Relaxed point defects in Sn3WO6 (C2/c)

Each is one defect in a periodic cell, named by the atoms that it adds and removes. Nearby atoms may have rearranged, and its site needn't be the most stable one. Unless it was free, the lattice is the bulk crystal's, which may come from another functional.

One interstitial C atom (CO72Sn36W12, charge -1, atomic moments summing to 0.8 μB), loosely relaxed in r2SCAN+rVV10:
121
Lattice="12.6835 0 0.1274 6.3418 12.0602 0.0637 -5.1439 0 12.6897" pbc="T T T"
O 8.556 9.088 0.449
O 8.583 0.872 0.542
O 14.865 5.108 0.505
O 6.589 11.001 0.612
O 6.787 2.953 0.653
O 12.91 6.999 0.68
O 2.305 1.168 0.848
O 8.687 5.232 0.838
O 14.974 9.185 0.923
O 12.891 3.324 1.147
O 6.566 7.34 1.054
W 6.866 9.208 1.216
O 12.761 11.359 1.164
W 6.879 1.155 1.257
W 13.192 5.185 1.277
Sn 0.255 1.071 1.549
O 4.925 1.327 1.615
Sn 3.544 2.94 1.55
Sn 6.674 5.128 1.572
O 11.234 5.238 1.627
Sn 9.953 6.907 1.563
Sn 12.933 9.119 1.644
O 4.905 9.232 1.584
Sn 16.252 10.879 1.649
Sn 9.922 3.582 1.717
Sn 3.602 7.559 1.683
Sn 10.036 11.667 1.792
O 7.381 1.334 2.937
O 13.685 5.447 2.95
O 7.372 9.456 2.884
O 2.759 1.122 3.564
O 9.094 5.288 3.601
O 15.414 9.138 3.672
Sn 0.186 3.527 4.636
Sn 9.754 0.97 4.846
Sn 6.472 7.476 4.811
O 5.203 1.085 4.881
Sn 6.463 2.79 4.949
Sn 3.491 4.975 4.891
O 11.539 5.158 4.882
O 5.19 9.154 4.871
Sn 6.471 10.837 4.927
Sn 12.856 11.498 4.888
Sn 12.801 6.859 5
Sn 9.78 8.981 4.972
W 3.232 8.997 5.234
W 3.248 0.976 5.254
W 9.589 5.042 5.286
O 9.982 3.163 5.376
O 3.698 7.142 5.383
O 9.977 11.182 5.478
O 1.438 5.149 5.564
O 7.751 1.095 5.677
O 7.741 9.144 5.686
O 3.43 2.788 5.85
O 9.743 6.849 5.895
O 16.029 10.798 5.918
O 1.554 0.772 5.961
O 7.878 4.783 5.974
O 14.242 8.707 6.101
O -0.273 3.179 6.645
O -2.165 1.001 6.683
O 6.027 7.115 6.826
O 4.147 5.111 6.95
O 12.353 11.133 6.902
O 10.469 9.143 7.012
O 6.151 2.843 7.187
O 6.127 10.908 7.182
O 12.472 6.802 7.257
O 3.94 0.736 7.407
O 10.202 4.832 7.396
O 3.942 8.773 7.386
W 10.688 2.864 7.471
W 4.319 6.929 7.567
W 10.656 10.925 7.638
Sn 1.064 5.077 7.766
Sn 4.075 11.135 7.808
Sn 7.398 1.158 7.909
O 8.733 2.771 7.945
Sn 4.13 2.975 7.903
O 2.377 6.782 7.923
Sn 7.356 9.205 7.898
Sn 1.103 0.484 8.009
Sn 7.535 4.498 8.044
Sn 10.432 6.888 7.992
O 8.7 10.836 7.994
Sn 13.74 8.425 8.168
C -1.429 2.312 9.031
O 4.828 6.718 9.244
O 11.133 10.699 9.323
O 0.182 6.861 9.909
O 6.576 2.8 9.976
O 6.479 10.936 9.988
O -1.088 1.712 10.076
Sn 3.94 8.677 11.14
Sn 3.835 0.568 11.19
Sn 10.32 4.526 11.244
Sn 3.862 5.321 11.248
O 2.636 7.03 11.18
Sn 0.826 3.085 11.3
Sn 7.175 7.112 11.302
O 8.903 10.946 11.309
Sn 13.42 11.075 11.339
Sn -2.868 0.848 11.362
O 9.013 2.859 11.356
Sn 10.174 9.256 11.361
W 0.676 7.079 11.586
W 7.032 3.047 11.656
O 1.043 8.953 11.736
W 6.957 11.139 11.665
O 1.134 0.919 11.786
O 7.397 4.909 11.788
O 5.154 6.984 12.018
O 11.431 10.935 12.127
O -1.062 3.245 12.22
O 0.945 5.313 12.195
O 7.193 1.246 12.298
O -1.003 7.278 12.326
O 7.034 9.345 12.295
O 5.343 3.234 12.385
O 5.257 11.512 12.355

One interstitial C atom (CO72Sn36W12, charge +1, atomic moments summing to 0.9 μB), loosely relaxed in r2SCAN+rVV10:
121
Lattice="12.6835 0 0.1274 6.3418 12.0602 0.0637 -5.1439 0 12.6897" pbc="T T T"
O 8.669 8.849 0.437
O 6.834 10.924 0.545
O 8.662 0.719 0.607
O 6.823 2.8 0.617
O 14.937 4.949 0.58
O 2.461 1.225 0.76
O 8.777 5.03 0.809
O 13.027 6.934 0.812
O 6.543 7.244 1.129
O 12.906 3.242 1.171
W 7.014 9.15 1.184
O 12.789 11.233 1.225
W 6.922 0.974 1.29
O 15.155 9.674 1.342
W 13.267 5.115 1.351
Sn 0.468 1.092 1.536
Sn 3.714 2.889 1.504
Sn 6.776 4.873 1.513
O 5.064 9.249 1.503
Sn 16.749 11.147 1.546
O 4.981 1.212 1.614
Sn 9.917 6.777 1.617
O 11.306 5.173 1.718
Sn 10.012 11.606 1.72
Sn 10.084 3.439 1.767
Sn 4.331 7.293 1.778
Sn 12.404 8.901 1.871
C 14.593 9.214 2.407
O 7.477 9.416 2.858
O 7.395 1.191 2.972
O 13.771 5.303 3.03
O 15.219 9.333 3.548
O 2.691 1.263 3.575
O 8.979 5.171 3.61
Sn 0.028 3.459 4.746
Sn 6.369 7.538 4.734
O 5.047 9.197 4.723
Sn 3.337 5.016 4.847
O 5.117 1.111 4.914
O 11.44 5.15 4.923
Sn 9.65 9.03 4.899
Sn 6.351 10.879 4.931
Sn 12.773 11.526 4.886
Sn 9.707 0.972 4.959
Sn 6.391 2.811 4.989
Sn 12.743 6.792 4.976
W 3.161 1.023 5.253
W 9.475 5.022 5.296
W 3.147 9.075 5.338
O 3.521 7.123 5.355
O 9.922 3.179 5.486
O 9.895 11.206 5.492
O 1.322 5.126 5.619
O 7.619 9.167 5.643
O 7.677 1.115 5.725
O 3.34 2.794 5.897
O 9.634 6.831 5.882
O 1.469 0.776 5.979
O 7.797 4.776 6.043
O 14.093 8.854 6.023
O 16.016 10.957 5.95
O 5.883 7.209 6.743
O -0.4 3.191 6.787
O 10.384 9.145 6.948
O 12.257 11.162 6.918
O 10.434 1.152 7.04
O 4.045 5.121 6.972
O 6.05 2.849 7.225
O 12.375 6.865 7.224
O 3.79 8.845 7.221
O 6.024 10.883 7.191
O 3.837 0.729 7.455
O 10.176 4.817 7.478
W 4.2 6.913 7.48
W 10.585 2.958 7.644
W 10.553 10.925 7.597
Sn 0.984 5.169 7.823
Sn 7.329 1.165 7.931
Sn 4.014 2.942 7.939
O 2.269 6.884 7.881
Sn 10.334 7.006 7.92
Sn 7.271 9.165 7.887
Sn 3.993 11.088 7.877
Sn 0.996 0.441 8.017
O 8.635 2.827 8.005
O 8.61 10.813 7.974
Sn 7.335 4.493 8.109
Sn 13.605 8.511 8.104
O -1.583 2.782 9.191
O 4.731 6.854 9.161
O 11.041 10.587 9.297
O 0.217 6.804 9.894
O 6.59 2.824 9.998
O 6.597 10.711 10.031
Sn 4.044 8.501 11.084
Sn 10.509 9.372 11.104
Sn 3.79 0.597 11.22
Sn -2.359 1.275 11.209
Sn 10.363 4.628 11.246
O 2.718 6.855 11.228
Sn 0.977 3.007 11.254
O 9.05 2.963 11.32
Sn 4.018 5.164 11.296
O 9.048 10.832 11.32
Sn 13.706 11.162 11.326
Sn 7.314 7.083 11.407
W 0.779 6.98 11.549
W 7.099 3.009 11.674
O 1.119 8.821 11.707
W 7.076 10.953 11.705
O 1.239 0.755 11.776
O 7.413 4.872 11.884
O -1.055 2.946 11.971
O 5.257 6.883 12.035
O 11.666 11.015 12.038
O 1.026 5.143 12.145
O 7.351 1.194 12.245
O 5.402 3.108 12.424
O -0.88 7.048 12.399
O 7.191 9.19 12.379
O 5.384 11.289 12.38

One interstitial C atom (CO72Sn36W12, charge +3, atomic moments summing to 0.8 μB), loosely relaxed in r2SCAN+rVV10:
121
Lattice="12.6835 0 0.1274 6.3418 12.0602 0.0637 -5.1439 0 12.6897" pbc="T T T"
O 8.679 8.709 0.491
O 6.891 10.892 0.543
O 8.679 0.663 0.623
O 6.878 2.784 0.627
O 14.969 4.985 0.584
O 2.477 1.206 0.767
O 8.808 5.144 0.831
O 13.051 6.957 0.803
O 6.505 7.213 1.146
O 12.956 3.251 1.198
W 7 9.127 1.19
O 12.773 11.21 1.238
W 6.94 0.96 1.3
W 13.306 5.112 1.354
O 15.117 9.688 1.388
Sn 0.489 1.093 1.537
Sn 3.731 2.886 1.501
Sn 6.798 4.901 1.533
Sn 10.025 6.827 1.482
O 5.054 9.241 1.481
Sn 16.779 11.169 1.525
O 5.001 1.215 1.62
O 11.335 5.198 1.727
Sn 10.047 11.609 1.719
Sn 10.077 3.5 1.789
Sn 4.323 7.267 1.755
Sn 12.442 8.852 1.775
C 14.601 9.273 2.461
O 7.456 9.376 2.867
O 7.418 1.178 2.979
O 13.796 5.323 3.032
O 2.692 1.219 3.541
O 8.995 5.284 3.597
O 15.185 9.399 3.593
Sn 0.003 3.448 4.738
Sn 6.373 7.545 4.737
O 4.995 9.182 4.679
O 5.105 1.114 4.902
Sn 3.313 4.941 4.852
O 11.436 5.155 4.924
Sn 9.625 9.028 4.906
Sn 6.331 10.894 4.934
Sn 12.75 11.517 4.89
Sn 9.678 1.037 4.956
Sn 6.384 2.807 4.986
Sn 12.744 6.787 4.977
W 3.155 1.012 5.226
W 9.47 5.055 5.278
O 9.904 3.186 5.449
O 3.454 7.18 5.365
W 3.169 9.055 5.439
O 9.89 11.201 5.483
O 1.315 5.108 5.619
O 7.585 9.179 5.648
O 7.667 1.113 5.723
O 1.452 0.766 5.937
O 3.315 2.803 5.861
O 9.625 6.843 5.9
O 7.797 4.782 6.019
O 14.082 8.9 6.02
O 15.998 10.882 5.987
O 5.826 7.222 6.741
O -0.417 3.179 6.777
O 12.243 11.193 6.926
O 10.412 1.146 7.032
O 4.031 5.11 6.961
O 10.38 9.153 6.953
O 6.038 2.843 7.221
O 12.372 6.855 7.221
O 3.782 8.838 7.244
O 6.013 10.917 7.188
O 3.798 0.738 7.431
O 10.172 4.817 7.474
W 4.187 6.865 7.524
W 10.567 2.971 7.648
W 10.542 10.927 7.592
Sn 0.963 5.145 7.817
Sn 7.314 1.162 7.931
Sn 4.003 2.91 7.932
O 2.271 6.885 7.891
Sn 10.327 7.005 7.933
Sn 7.246 9.2 7.904
Sn 4.026 11.18 7.916
Sn 1.033 0.486 7.992
O 8.625 2.827 7.991
O 8.599 10.823 7.97
Sn 7.327 4.494 8.09
Sn 13.566 8.49 8.119
O -1.592 2.788 9.187
O 4.737 6.754 9.189
O 11.033 10.609 9.296
O 0.223 6.815 9.88
O 6.587 2.839 10.018
O 6.591 10.724 10.023
Sn 4.005 8.495 11.102
Sn 10.523 9.366 11.064
Sn 3.792 0.576 11.225
Sn -2.35 1.275 11.213
Sn 10.379 4.625 11.241
O 2.721 6.825 11.205
Sn 0.996 3.009 11.271
O 9.059 2.964 11.34
Sn 4.01 5.141 11.272
O 9.044 10.803 11.332
Sn 13.725 11.154 11.322
Sn 7.346 7.047 11.367
W 0.78 6.964 11.541
W 7.111 3.01 11.686
O 1.161 8.798 11.714
W 7.073 10.963 11.695
O 1.252 0.743 11.785
O 7.443 4.878 11.903
O -1.044 2.937 11.979
O 5.279 6.865 12.005
O 11.684 11.003 12.04
O 1.029 5.137 12.155
O 7.359 1.194 12.256
O -0.883 7.051 12.376
O 7.146 9.177 12.379
O 5.382 11.304 12.366
O 5.429 3.135 12.465

One interstitial Ag atom (AgO72Sn36W12, charge +1), loosely relaxed in r2SCAN+rVV10:
121
Lattice="12.6835 0 0.1274 6.3418 12.0602 0.0637 -5.1439 0 12.6897" pbc="T T T"
O 8.651 0.851 0.494
O 8.642 8.917 0.473
O 6.798 2.878 0.574
O 14.999 4.763 0.59
O 6.761 10.907 0.608
O 13.182 6.861 0.668
O 2.434 1.172 0.77
O 8.816 5.185 0.812
O 15.138 9.195 0.893
O 6.619 7.232 1.046
W 6.962 1.074 1.224
O 12.862 3.214 1.156
W 6.959 9.115 1.228
O 12.926 11.268 1.151
W 13.303 5.073 1.313
Sn 3.701 2.825 1.423
Sn 6.84 5.078 1.396
Sn 0.4 1.03 1.52
O 4.997 1.172 1.548
O 11.351 5.213 1.649
Sn 10.071 6.895 1.551
Sn 13.12 9.078 1.642
O 5.008 9.177 1.579
Sn 16.413 10.875 1.618
Sn 10.089 3.516 1.725
Sn 3.69 7.523 1.658
Sn 10.046 11.563 1.737
O 7.424 1.329 2.9
O 7.447 9.349 2.898
O 13.79 5.295 2.988
Ag 5.055 4.486 3.232
O 2.685 1.324 3.57
O 9.014 5.288 3.608
O 15.353 9.344 3.699
Sn 0.026 3.51 4.749
Sn 6.431 7.523 4.813
O 5.115 1.17 4.918
O 11.45 5.211 4.95
O 5.109 9.175 4.891
Sn 12.752 11.561 4.86
Sn 9.713 1.027 4.951
Sn 6.412 2.821 5.042
Sn 12.729 6.889 5.046
Sn 9.682 9.079 4.955
Sn 6.385 10.873 4.98
Sn 3.274 5.076 5.073
W 3.151 1.074 5.245
W 3.158 9.113 5.242
W 9.497 5.072 5.285
O 9.941 3.212 5.442
O 3.496 7.23 5.427
O 9.87 11.267 5.448
O 7.679 1.169 5.7
O 1.299 5.182 5.66
O 7.663 9.194 5.705
O 3.317 2.878 5.893
O 9.619 6.86 5.928
O 1.462 0.855 5.978
O 7.802 4.762 6.005
O 16.042 10.906 5.988
O 14.16 8.92 6.127
O -0.409 3.178 6.78
O 5.892 7.099 6.804
O 12.254 11.191 6.871
O 10.395 1.17 7.019
O 3.954 5.186 7.049
O 10.359 9.203 7.021
O 6.042 2.9 7.208
O 6.043 10.955 7.217
O 12.37 6.949 7.271
O 3.85 0.807 7.416
O 3.898 8.865 7.428
O 10.176 4.825 7.477
W 10.581 2.973 7.635
W 4.222 7.023 7.598
W 10.569 11.007 7.624
Sn 4.002 3.002 7.949
Sn 0.959 5.28 7.938
Sn 4.01 11.099 7.916
Sn 0.988 0.536 8.018
Sn 7.324 1.202 7.962
O 8.624 2.855 7.99
O 2.266 6.943 7.957
Sn 10.322 7.051 7.972
Sn 7.314 9.267 7.955
O 8.614 10.915 7.992
Sn 7.352 4.543 8.071
Sn 13.633 8.608 8.155
O -1.605 2.762 9.187
O 4.753 6.81 9.266
O 11.084 10.796 9.296
O 0.219 6.813 9.894
O 6.57 2.766 9.974
O 6.571 10.79 9.992
Sn 3.98 0.532 11.142
Sn 4.02 8.609 11.133
Sn -2.356 1.202 11.195
Sn 0.967 2.999 11.209
Sn 10.299 4.545 11.212
Sn 4.015 5.279 11.224
O 2.707 6.942 11.205
O 9.029 2.855 11.295
Sn 7.333 7.049 11.315
Sn 10.34 9.263 11.337
O 9.039 10.911 11.298
Sn 13.642 11.099 11.371
W 0.751 7.024 11.562
O 1.121 0.805 11.742
W 7.071 2.974 11.652
O 1.079 8.866 11.731
W 7.084 11.005 11.663
O 7.48 4.827 11.81
O -1.073 2.9 11.949
O 5.286 6.949 12.017
O 1.014 5.188 12.111
O 11.611 10.953 12.071
O 7.257 1.171 12.267
O 7.294 9.202 12.269
O 5.381 3.183 12.384
O -0.92 7.106 12.354
O 5.399 11.19 12.415

One interstitial Ag atom (AgO72Sn36W12, charge +3), relaxed in r2SCAN+rVV10:
121
Lattice="12.6835 0 0.1274 6.3418 12.0602 0.0637 -5.1439 0 12.6897" pbc="T T T"
O 2.344 4.605 0.531
O 8.634 8.823 0.501
O 8.689 0.922 0.563
O 6.843 2.946 0.551
O 13.283 6.831 0.69
O 6.768 10.834 0.685
O 2.465 1.314 0.799
O 8.809 5.155 0.829
O 15.155 9.133 0.913
O 6.598 7.127 1.047
O 12.81 3.197 1.179
W 6.958 9.032 1.248
W 6.996 1.13 1.254
Sn 6.845 4.983 1.323
W 13.293 5.056 1.339
O 12.943 11.346 1.26
Sn 3.725 2.968 1.383
Sn 0.428 1.073 1.556
O 5.004 1.323 1.606
Sn 10.04 6.891 1.57
O 5.003 9.094 1.624
Sn 10.149 3.481 1.719
O 11.372 5.228 1.666
Sn 3.693 7.462 1.656
Sn 13.13 9.087 1.673
Sn 16.444 10.811 1.65
Sn 10.063 11.709 1.791
O 7.417 1.496 2.926
O 7.439 9.166 2.936
O 13.808 5.233 3.009
Ag 5.059 4.739 3.23
O 2.71 1.532 3.536
O 8.989 5.255 3.586
O 15.353 9.211 3.659
Sn -0.023 3.502 4.747
Sn 6.411 7.486 4.794
O 5.111 9.125 4.836
Sn 12.743 11.733 4.805
Sn 9.693 1.093 4.916
O 5.116 1.346 4.865
O 11.429 5.245 4.925
Sn 9.675 9.103 4.915
Sn 6.369 10.83 4.94
Sn 12.763 6.908 5.028
Sn 6.394 2.993 5.098
Sn 3.274 5.011 5.139
W 3.125 1.157 5.21
W 3.157 9.063 5.215
W 9.509 5.079 5.255
O 9.856 11.373 5.332
O 9.979 3.221 5.423
O 3.517 7.156 5.411
O 1.312 5.173 5.634
O 7.657 1.338 5.669
O 7.648 9.146 5.67
O 1.429 0.956 5.899
O 3.282 2.971 5.915
O 7.77 4.645 5.941
O 9.532 6.858 5.898
O 16.028 10.863 5.913
O 14.164 8.849 6.093
O -0.417 3.252 6.796
O 5.916 7.097 6.801
O 12.228 11.295 6.804
O 10.41 1.187 6.998
O 10.367 9.258 6.963
O 3.999 5.178 7.066
O 6.022 2.961 7.211
O 12.369 6.935 7.241
O 6.034 10.952 7.165
O 3.805 0.865 7.344
O 3.907 8.851 7.371
O 10.116 4.84 7.451
W 10.573 2.984 7.635
W 4.24 7.024 7.603
W 10.561 11.06 7.574
Sn 3.999 11.101 7.847
Sn 0.946 5.272 7.945
O 2.284 6.93 7.95
Sn 10.321 7.062 7.937
Sn 7.324 9.274 7.914
O 8.6 10.951 7.893
Sn 0.965 0.558 7.955
Sn 7.297 1.242 7.954
O 8.626 2.861 8
Sn 3.988 3.01 7.991
Sn 7.404 4.583 8.058
Sn 13.637 8.589 8.134
O -1.606 2.801 9.188
O 11.065 10.87 9.245
O 4.771 6.842 9.274
O 0.208 6.812 9.877
O 6.581 2.766 9.973
O 6.582 10.857 10.037
Sn 4.024 8.57 11.145
Sn 4.007 0.542 11.191
Sn -2.319 1.214 11.217
Sn 0.986 2.987 11.164
Sn 10.263 4.549 11.224
Sn 4.037 5.256 11.222
O 2.693 6.909 11.205
O 9.031 2.834 11.29
Sn 7.343 7.04 11.344
Sn 10.339 9.264 11.356
O 9.054 10.932 11.38
Sn 13.665 11.08 11.438
W 0.737 6.997 11.55
W 7.085 2.957 11.651
W 7.094 11.038 11.705
O 1.163 0.842 11.812
O 7.533 4.813 11.836
O 1.06 8.825 11.784
O -1.045 2.936 11.953
O 5.294 6.92 12.042
O 0.983 5.149 12.083
O 11.625 10.936 12.105
O 7.254 1.161 12.292
O -0.941 7.057 12.349
O 7.292 9.235 12.312
O 5.388 3.216 12.362
O 5.427 11.268 12.485

One interstitial Ag atom (AgO72Sn36W12, charge -1), loosely relaxed in r2SCAN+rVV10:
121
Lattice="12.6835 0 0.1274 6.3418 12.0602 0.0637 -5.1439 0 12.6897" pbc="T T T"
O 8.599 0.776 0.534
O 6.776 2.919 0.514
O 14.856 4.806 0.479
O 8.599 8.786 0.543
O 6.83 10.879 0.556
O 2.383 1.192 0.727
O 12.909 6.776 0.719
O 14.969 8.746 0.719
O 8.737 5.221 0.815
O 6.472 7.24 1.036
O 12.714 11.335 0.987
W 6.85 1.148 1.143
O 12.779 3.151 1.085
W 6.857 9.109 1.232
W 13.174 5.032 1.266
Sn 3.587 2.911 1.414
Sn 0.346 0.989 1.521
O 4.929 1.258 1.546
Sn 6.701 5.077 1.519
Sn 10.091 6.862 1.49
O 4.929 9.282 1.544
Sn 3.697 7.516 1.597
Sn 9.903 3.467 1.687
O 11.223 5.088 1.664
Sn 16.456 11.255 1.677
Sn 10.021 11.605 1.672
Sn 13.839 9.827 2.13
O 7.339 1.353 2.831
O 7.357 9.32 2.913
O 13.699 5.162 2.954
Ag 11.598 8.636 3.077
O 2.746 1.267 3.554
O 9.033 5.348 3.642
O 15.426 8.949 3.715
Sn 0.113 3.526 4.645
Sn 6.472 7.501 4.819
Sn 9.718 1.026 4.92
O 5.171 1.143 4.881
Sn 6.442 2.836 4.95
Sn 3.453 4.983 4.892
O 11.502 5.189 4.94
O 5.176 9.162 4.904
Sn 6.428 10.877 4.933
Sn 12.829 11.564 4.903
Sn 12.829 6.849 5.047
Sn 9.727 9.06 5.054
W 3.204 1.036 5.232
W 9.548 5.085 5.295
W 3.235 8.986 5.287
O 9.915 3.209 5.412
O 3.7 7.127 5.45
O 9.959 11.221 5.453
O 1.405 5.144 5.594
O 7.721 1.171 5.685
O 7.729 9.192 5.713
O 1.519 0.762 5.939
O 3.36 2.826 5.87
O 9.724 6.888 5.938
O 16.017 10.822 5.928
O 7.867 4.861 6.057
O 14.215 8.716 6.114
O -0.378 3.148 6.693
O 6.024 7.172 6.864
O 12.322 11.163 6.898
O 10.423 1.135 6.967
O 4.16 5.12 6.976
O 10.414 9.187 7.06
O 6.095 2.876 7.204
O 12.45 6.873 7.238
O 6.072 10.948 7.166
O 3.921 0.799 7.395
O 3.905 8.792 7.4
O 10.255 4.807 7.458
W 10.632 2.947 7.582
W 4.325 6.924 7.578
W 10.628 11.012 7.644
Sn 1.042 5.153 7.831
Sn 4.069 2.988 7.932
O 2.366 6.805 7.936
Sn 4.029 11.061 7.859
Sn 1.015 0.53 8.027
Sn 7.367 1.208 7.969
O 8.677 2.852 7.982
Sn 10.421 7.003 7.993
Sn 7.325 9.287 7.959
O 8.665 10.92 8.003
Sn 7.377 4.519 8.084
Sn 13.75 8.471 8.19
O -1.533 2.718 9.118
O 4.822 6.734 9.258
O 11.141 10.851 9.309
O 0.25 6.784 9.835
O 6.512 11.099 9.87
O 6.489 2.646 9.958
Sn 0.877 2.988 11.137
Sn 10.224 4.492 11.143
Sn 3.816 0.477 11.156
Sn -2.462 1.139 11.216
O 8.932 2.841 11.244
Sn 3.965 5.247 11.25
O 2.682 6.904 11.182
Sn 3.949 8.606 11.206
O 8.923 10.815 11.335
Sn 7.292 7.101 11.371
Sn 10.298 9.148 11.409
Sn 13.517 11.071 11.37
W 0.723 6.989 11.534
W 6.975 2.912 11.644
W 6.98 11.001 11.593
O 1.182 0.891 11.69
O 1.097 8.847 11.718
O 7.292 4.759 11.783
O -1.155 2.885 11.894
O 6.882 9.218 11.931
O 5.228 6.912 12.014
O 0.915 5.2 12.145
O 11.496 10.936 12.149
O -0.971 7.166 12.232
O 7.223 1.107 12.261
O 5.29 11.417 12.302
O 5.267 3.043 12.376

One interstitial Ag atom (AgO72Sn36W12, atomic moments summing to 0.7 μB), loosely relaxed in r2SCAN+rVV10:
121
Lattice="12.6835 0 0.1274 6.3418 12.0602 0.0637 -5.1439 0 12.6897" pbc="T T T"
O 8.631 0.771 0.507
O 14.928 4.764 0.507
O 8.663 8.744 0.503
O 6.806 2.898 0.559
O 6.856 10.865 0.558
O 13.064 6.802 0.667
O 2.4 1.169 0.758
O 8.75 5.194 0.794
O 15.166 9.193 0.885
O 6.508 7.227 1.048
O 12.827 3.158 1.086
O 12.803 11.28 1.05
W 6.907 1.115 1.165
W 6.956 9.09 1.22
W 13.242 5.047 1.255
Sn 3.642 2.886 1.443
Sn 10.06 6.824 1.42
Sn 0.371 1.014 1.486
Sn 6.718 5.062 1.54
O 4.976 1.218 1.561
O 11.281 5.119 1.599
Sn 3.743 7.557 1.631
O 5.025 9.242 1.579
Sn 16.452 11 1.576
Sn 9.976 3.476 1.678
Sn 10.041 11.594 1.701
Sn 13.545 9.639 2.178
O 7.397 1.285 2.852
O 13.727 5.193 2.949
O 7.458 9.301 2.895
Ag 11.368 8.443 3.156
O 2.705 1.244 3.554
O 9.022 5.337 3.629
O 15.372 9.116 3.675
Sn 0.093 3.517 4.662
Sn 6.416 7.528 4.798
Sn 9.707 1.034 4.918
O 5.142 1.14 4.877
Sn 3.413 5.008 4.868
O 11.477 5.178 4.946
O 5.13 9.204 4.867
Sn 12.805 11.575 4.897
Sn 6.418 2.838 4.965
Sn 6.402 10.907 4.962
Sn 12.788 6.827 5.069
Sn 9.656 9.071 5.099
W 3.18 1.039 5.232
W 9.515 5.084 5.291
W 3.191 9.035 5.259
O 9.886 3.215 5.428
O 3.648 7.173 5.394
O 9.909 11.224 5.469
O 1.375 5.149 5.601
O 7.698 1.152 5.68
O 7.671 9.203 5.724
O 3.36 2.837 5.851
O 9.692 6.883 5.946
O 15.979 10.855 5.94
O 1.497 0.801 5.962
O 7.831 4.864 6.044
O 14.168 8.738 6.074
O -0.4 3.158 6.702
O 5.973 7.208 6.838
O 4.117 5.153 6.943
O 12.283 11.146 6.888
O 10.402 1.143 6.978
O 10.359 9.189 7.08
O 6.078 2.885 7.195
O 12.414 6.876 7.244
O 6.04 10.962 7.18
O 3.905 0.805 7.403
O 3.852 8.821 7.376
O 10.221 4.81 7.467
W 4.276 6.955 7.549
W 10.609 2.95 7.591
W 10.597 11.016 7.648
Sn 1.015 5.165 7.843
Sn 4.047 3.008 7.909
O 2.32 6.83 7.911
Sn 3.993 11.071 7.873
Sn 0.987 0.54 8.036
Sn 7.349 1.208 7.964
O 8.652 2.855 7.982
Sn 10.381 6.991 8.003
Sn 7.296 9.292 7.979
O 8.633 10.932 8.006
Sn 7.362 4.531 8.082
Sn 13.713 8.5 8.154
O -1.554 2.731 9.129
O 4.768 6.757 9.23
O 11.106 10.816 9.317
O 6.527 2.676 9.946
O 0.214 6.793 9.872
O 6.508 11.024 9.901
Sn 3.863 0.524 11.128
Sn 3.949 8.55 11.132
Sn -2.405 1.124 11.226
O 8.975 2.812 11.248
Sn 0.908 2.976 11.18
Sn 10.266 4.469 11.156
Sn 3.972 5.203 11.221
O 2.671 6.858 11.185
Sn 7.329 7.078 11.328
O 8.968 10.871 11.292
Sn 13.613 11.06 11.337
Sn 10.302 9.224 11.374
W 7.025 2.918 11.63
W 0.714 6.987 11.557
W 7.017 10.984 11.606
O 1.176 0.862 11.728
O 1.145 8.838 11.721
O 7.379 4.76 11.771
O -1.12 2.855 11.916
O 5.253 6.884 11.971
O 7.021 9.204 11.992
O 11.58 10.938 12.064
O 7.238 1.103 12.242
O 0.869 5.195 12.177
O -0.978 7.24 12.277
O 5.338 11.36 12.347
O 5.316 3.075 12.361
